Relaxed surfaces of Nb3S4 (P63/m)

Miller indices refer to the conventional cell with roughly a = 9.6 Å, c = 3.4 Å. A slab's termination, or an adsorbate's site, needn't be the most stable one. Unless it was free, the lattice is the bulk crystal's, which may come from another functional.

A (10-10) slab (12 Nb and 16 S atoms), relaxed in r2SCAN+rVV10 with the first 10 atoms held:
28
Lattice="3.3779 0 0 0 9.5998 0 0 0 29.9544" pbc="T T F"
Nb 0.844 0.681 12.387
S 0.844 7.831 12.838
S 2.533 1.769 13.799
Nb 2.533 8.919 14.251
S 2.533 6.731 15.704
S 0.844 0 16.09
S 0.844 3.7 16.184
Nb 2.533 1.933 16.42
Nb 0.844 6.052 17.352
Nb 2.533 8.347 17.599
S 2.533 1.839 7.418
S 0.844 4.781 7.643
S 0.844 8.303 7.85
Nb 2.533 6.557 8.259
Nb 0.844 1.108 9.035
Nb 2.533 3.529 9.186
Nb 0.844 7.586 10.27
S 2.533 9.525 10.549
S 2.533 5.804 10.566
S 0.844 2.791 10.832
Nb 0.844 2.87 18.526
S 2.533 1.106 18.771
S 2.533 4.799 18.873
S 0.844 7.657 19.252
Nb 0.844 5.496 20.779
S 0.844 3.002 21.202
S 2.533 6.577 22.235
Nb 2.533 4.227 22.469

A (11-20) slab (18 Nb and 24 S atoms), relaxed in r2SCAN+rVV10:
42
Lattice="3.3779 0 0 0 16.6274 0 0 0 29.1797" pbc="T T F"
S 0.844 10.752 7.307
S 0.844 7.48 8.063
Nb 2.533 9.244 8.344
S 0.844 3.241 8.468
Nb 2.533 12.216 8.773
S 0.844 13.955 9.188
Nb 0.844 5.42 9.457
Nb 2.533 3.292 10.237
S 2.533 0.522 10.305
S 2.533 10.42 10.45
Nb 0.844 12.181 10.984
S 2.533 5.618 11.176
Nb 0.844 15.705 11.392
S 0.844 2.825 12.137
S 2.533 13.826 12.114
Nb 2.533 0.924 12.76
S 0.844 11.144 13.348
Nb 2.533 4.326 13.441
S 0.844 16.13 13.828
Nb 0.844 13.516 14.085
S 0.844 5.947 14.205
S 2.533 2.367 14.975
Nb 2.533 11.425 15.094
S 2.533 8.811 15.352
Nb 0.844 3.988 15.739
S 2.533 13.797 15.832
Nb 0.844 7.389 16.42
S 2.533 5.489 17.043
S 0.844 11.115 17.066
Nb 2.533 9.236 17.788
S 0.844 2.695 18.004
Nb 2.533 12.76 18.196
S 0.844 14.521 18.73
Nb 0.844 5.022 18.943
S 0.844 7.792 18.875
Nb 2.533 2.893 19.723
S 2.533 10.986 19.992
Nb 0.844 12.725 20.407
S 2.533 5.072 20.712
Nb 0.844 15.697 20.836
S 2.533 0.834 21.116
S 2.533 14.189 21.872

A (21-30) slab (24 Nb and 32 S atoms), relaxed in r2SCAN+rVV10 with the first 32 atoms held:
56
Lattice="3.3779 0 0 0 25.3988 0 0 0 30.0987" pbc="T T F"
S 2.533 5.443 11.655
S 2.533 13.722 12.128
S 0.844 22.692 12.053
S 0.844 2.606 12.229
S 2.533 19.035 12.304
S 0.844 10.885 12.702
Nb 2.533 8.95 13.023
Nb 0.844 20.525 13.282
Nb 0.844 4.753 13.491
S 2.533 25.297 13.675
S 0.844 7.358 13.824
Nb 2.533 2.504 14.008
Nb 2.533 12.13 14.217
Nb 0.844 23.705 14.476
S 2.533 21.77 14.797
S 0.844 13.621 15.195
S 2.533 4.651 15.27
S 2.533 9.964 15.446
S 0.844 18.934 15.371
S 0.844 1.814 15.844
Nb 2.533 25.278 16.165
Nb 0.844 11.454 16.424
Nb 0.844 21.081 16.633
S 2.533 16.226 16.817
S 0.844 23.686 16.967
Nb 2.533 18.831 17.151
Nb 2.533 3.059 17.359
Nb 0.844 14.634 17.618
S 2.533 12.699 17.939
S 0.844 4.55 18.338
S 2.533 20.979 18.413
S 0.844 9.863 18.513
S 2.533 17.877 7.402
Nb 0.844 16.391 8.349
S 2.533 14.526 8.429
S 0.844 11.743 9.152
S 0.844 20.137 9.489
Nb 2.533 18.184 9.872
Nb 0.844 13.889 10.317
S 2.533 8.857 10.516
S 0.844 16.542 10.739
Nb 2.533 11.547 10.92
Nb 2.533 21.136 11.122
Nb 0.844 7.31 11.451
S 2.533 0.869 18.638
S 0.844 18.145 18.998
Nb 2.533 16.21 19.301
Nb 0.844 2.448 19.408
Nb 0.844 11.991 19.843
S 0.844 14.615 20.11
Nb 2.533 9.914 20.269
Nb 2.533 19.436 20.563
S 2.533 11.834 21.648
S 0.844 20.94 21.581
S 2.533 17.221 21.787
Nb 0.844 18.799 22.578

A (12-30) slab (24 Nb and 32 S atoms), relaxed in r2SCAN+rVV10 with the first 32 atoms held:
56
Lattice="3.3779 0 0 0 25.3988 0 0 0 30.2093" pbc="T T F"
Nb 0.844 14.555 11.702
S 0.844 3.628 11.836
Nb 0.844 21.866 11.939
Nb 0.844 25.262 11.868
Nb 2.533 5.347 12.781
Nb 2.533 1.951 12.852
S 2.533 23.585 12.884
Nb 2.533 12.658 13.018
S 0.844 7.094 13.136
S 2.533 15.121 13.393
S 2.533 10.115 13.675
S 0.844 0.77 14.187
S 0.844 21.163 14.469
S 2.533 3.791 14.726
Nb 0.844 23.626 14.844
Nb 0.844 8.934 15.01
S 0.844 12.699 14.978
Nb 0.844 5.538 15.081
Nb 2.533 14.418 15.923
S 2.533 7.257 16.026
Nb 2.533 11.022 15.994
Nb 2.533 21.729 16.16
S 0.844 16.165 16.278
S 2.533 24.192 16.535
S 2.533 19.186 16.817
S 0.844 9.841 17.33
S 0.844 4.836 17.612
S 2.533 12.862 17.868
Nb 0.844 7.298 17.987
S 0.844 21.77 18.121
Nb 0.844 14.609 18.223
Nb 0.844 18.005 18.152
S 2.533 17.184 7.505
S 0.844 20.035 8.581
Nb 0.844 16.159 8.932
S 2.533 14.464 9.689
Nb 2.533 18.391 9.683
Nb 2.533 21.562 9.716
S 0.844 23.347 9.912
S 2.533 1.033 10.571
S 0.844 17.195 11.088
S 0.844 12.135 11.342
S 2.533 20.096 11.645
Nb 2.533 20.089 19.129
Nb 2.533 23.557 19.1
Nb 2.533 5.548 19.209
S 2.533 16.321 19.175
S 0.844 25.333 19.49
S 2.533 7.85 19.722
S 0.844 18.905 20.473
S 0.844 13.858 20.788
S 2.533 21.954 21.056
Nb 0.844 16.353 21.198
Nb 0.844 23.711 21.207
Nb 2.533 14.601 22.386
S 2.533 16.899 22.927
